Relaxed structures: Ba0.5Pb0.5Zr0.25Hf0.75O3/SrZrO3 on SrZrO3(001)

Each layer is strained to the substrate's lattice, and an alloy is one ordered cell. In a superlattice, the layers' middles were held while the interfaces relaxed.

Bulk Ba0.5Pb0.5Zr0.25Hf0.75O3, strained in its (001) plane, started from a⁻a⁻c⁺ tilts (Ba0.5Pb0.5Zr0.25Hf0.75O3), relaxed in r2SCAN:
{"group": "P-1", "cell": {"a": 5.812, "b": 5.812, "c": 8.395, "alpha": 90.01, "beta": 90.05, "gamma": 90.0}, "sites": [["Ba", "2i", 0.4923, 0.9924, 0.2518], ["Hf", "1b", 0, 0, 0.5], ["Hf", "1e", 0.5, 0.5, 0], ["Hf", "1h", 0.5, 0.5, 0.5], ["O", "2i", 0.0216, 0.9589, 0.7491], ["O", "2i", 0.2187, 0.7167, 0.0246], ["O", "2i", 0.2322, 0.7321, 0.4754], ["O", "2i", 0.2702, 0.2299, 0.5004], ["O", "2i", 0.2838, 0.2179, 0.9997], ["O", "2i", 0.4603, 0.5217, 0.7503], ["Pb", "2i", 0.0243, 0.5236, 0.7498], ["Zr", "1a", 0, 0, 0]]}

Bulk Ba0.5Pb0.5Zr0.25Hf0.75O3, strained in its (001) plane, started from a⁻a⁻c⁻ tilts (Ba0.5Pb0.5Zr0.25Hf0.75O3), relaxed in r2SCAN:
{"group": "P-1", "cell": {"a": 5.812, "b": 5.812, "c": 8.404, "alpha": 90.16, "beta": 90.2, "gamma": 90.0}, "sites": [["Ba", "2i", 0.0023, 0.5025, 0.2516], ["Hf", "1b", 0, 0, 0.5], ["Hf", "1e", 0.5, 0.5, 0], ["Hf", "1h", 0.5, 0.5, 0.5], ["O", "2i", 0.0329, 0.9841, 0.7488], ["O", "2i", 0.2162, 0.7144, 0.0131], ["O", "2i", 0.2187, 0.2814, 0.5], ["O", "2i", 0.2801, 0.78, 0.4829], ["O", "2i", 0.2862, 0.2156, 0.9995], ["O", "2i", 0.4847, 0.532, 0.7499], ["Pb", "2i", 0.4768, 0.9771, 0.7502], ["Zr", "1a", 0, 0, 0]]}

A superlattice of the two layers (5 Ba, 8 Hf, 72 O, 6 Pb, 13 Sr and 16 Zr atoms), relaxed in r2SCAN:
120
Lattice="5.812 0 0 0 5.812 0 -0.0642 -0.0803 49.7976" pbc="T T T"
O 4.13 1.208 0.149
O 4.632 4.087 0.208
Ba 2.908 0.006 2.125
O 2.638 2.968 2.11
O 0.174 5.613 2.117
Pb 0.026 3.118 2.153
O 4.472 1.565 4.056
O 4.211 4.469 4.137
Hf 5.804 0.003 4.211
Hf 2.866 2.886 4.2
O 1.612 1.258 4.257
O 1.287 4.191 4.398
O 5.677 0.138 6.299
O 3.1 2.81 6.307
Pb 5.644 2.783 6.325
Ba 2.879 5.773 6.285
O 1.637 4.527 8.294
O 1.23 1.634 8.4
Hf 2.883 2.877 8.404
O 4.536 4.119 8.408
Zr 5.789 5.783 8.404
O 4.128 1.227 8.514
Pb 0.104 3.004 10.502
O 2.691 2.959 10.505
O 0.063 5.584 10.515
Ba 2.891 5.789 10.518
O 4.499 1.585 12.462
O 1.601 1.227 12.605
Hf 2.871 2.862 12.605
O 4.141 4.497 12.605
Hf 5.777 5.768 12.605
O 1.243 4.14 12.749
O 5.679 0.14 14.696
Pb 5.638 2.72 14.708
O 3.051 2.766 14.706
Ba 2.851 5.747 14.693
O 1.613 4.506 16.689
O 1.188 1.622 16.791
Hf 2.851 2.851 16.811
O 4.499 4.101 16.839
Zr 5.764 5.75 16.815
O 4.106 1.21 16.927
Pb 0.061 2.916 18.869
O 2.629 2.91 18.912
O 0.071 5.602 18.921
Ba 2.863 5.766 18.938
O 4.514 1.598 20.748
Hf 2.875 2.848 21.018
O 4.084 4.525 21.007
Hf 5.753 5.735 21.015
O 1.594 1.204 21.148
O 1.26 4.156 21.197
Sr 2.87 5.762 23.037
O 5.454 0.143 23.073
Pb 5.706 2.646 23.051
O 3.16 2.677 23.074
O 1.682 4.57 24.886
O 1.128 1.645 24.96
Zr 2.829 2.8 25.158
Zr 5.778 5.683 25.157
O 4.51 4.076 25.41
O 4.081 1.163 25.455
O 0.346 0.004 27.203
Sr 5.715 2.631 27.191
O 2.438 2.944 27.208
Sr 2.877 5.558 27.193
O 4.089 1.158 28.943
O 4.512 4.059 28.949
Zr 2.848 2.824 29.265
Zr 5.746 5.723 29.266
O 1.185 1.575 29.569
O 1.599 4.482 29.587
Sr 2.807 0.087 31.317
O 3.273 2.717 31.319
Sr -0.026 2.989 31.313
O 5.318 5.628 31.318
O 1.185 1.578 33.052
O 1.593 4.484 33.052
Zr 2.842 2.826 33.374
Zr 5.748 5.732 33.374
O 4.091 1.168 33.697
O 4.499 4.074 33.697
O 0.369 0.024 35.427
Sr 5.712 2.657 35.427
O 2.409 2.93 35.427
Sr 2.878 5.563 35.427
O 4.091 1.168 37.158
O 4.499 4.074 37.158
Zr 2.842 2.826 37.48
Zr 5.748 5.732 37.48
O 1.185 1.578 37.803
O 1.593 4.484 37.803
Sr 2.806 0.088 39.533
O 3.275 2.721 39.533
Sr -0.028 2.994 39.533
O 5.315 5.627 39.533
O 1.186 1.577 41.259
O 1.592 4.484 41.263
Zr 2.842 2.826 41.584
Zr 5.748 5.733 41.583
O 4.092 1.169 41.908
O 4.498 4.076 41.909
O 0.368 0.032 43.637
Sr 5.712 2.659 43.641
O 2.41 2.927 43.635
Sr 2.879 5.564 43.641
O 4.084 1.163 45.388
O 4.504 4.073 45.373
Zr 2.836 2.829 45.687
Zr -0.056 5.732 45.684
O 1.172 1.593 46.013
O 1.607 4.502 45.989
Sr 2.823 0.092 47.745
O 3.236 2.75 47.739
O 5.358 5.612 47.746
Sr -0.036 2.998 47.775
O 1.221 1.544 49.543
O 1.606 4.478 49.513
Zr 5.736 -0.038 49.783
Zr 2.865 2.855 49.791
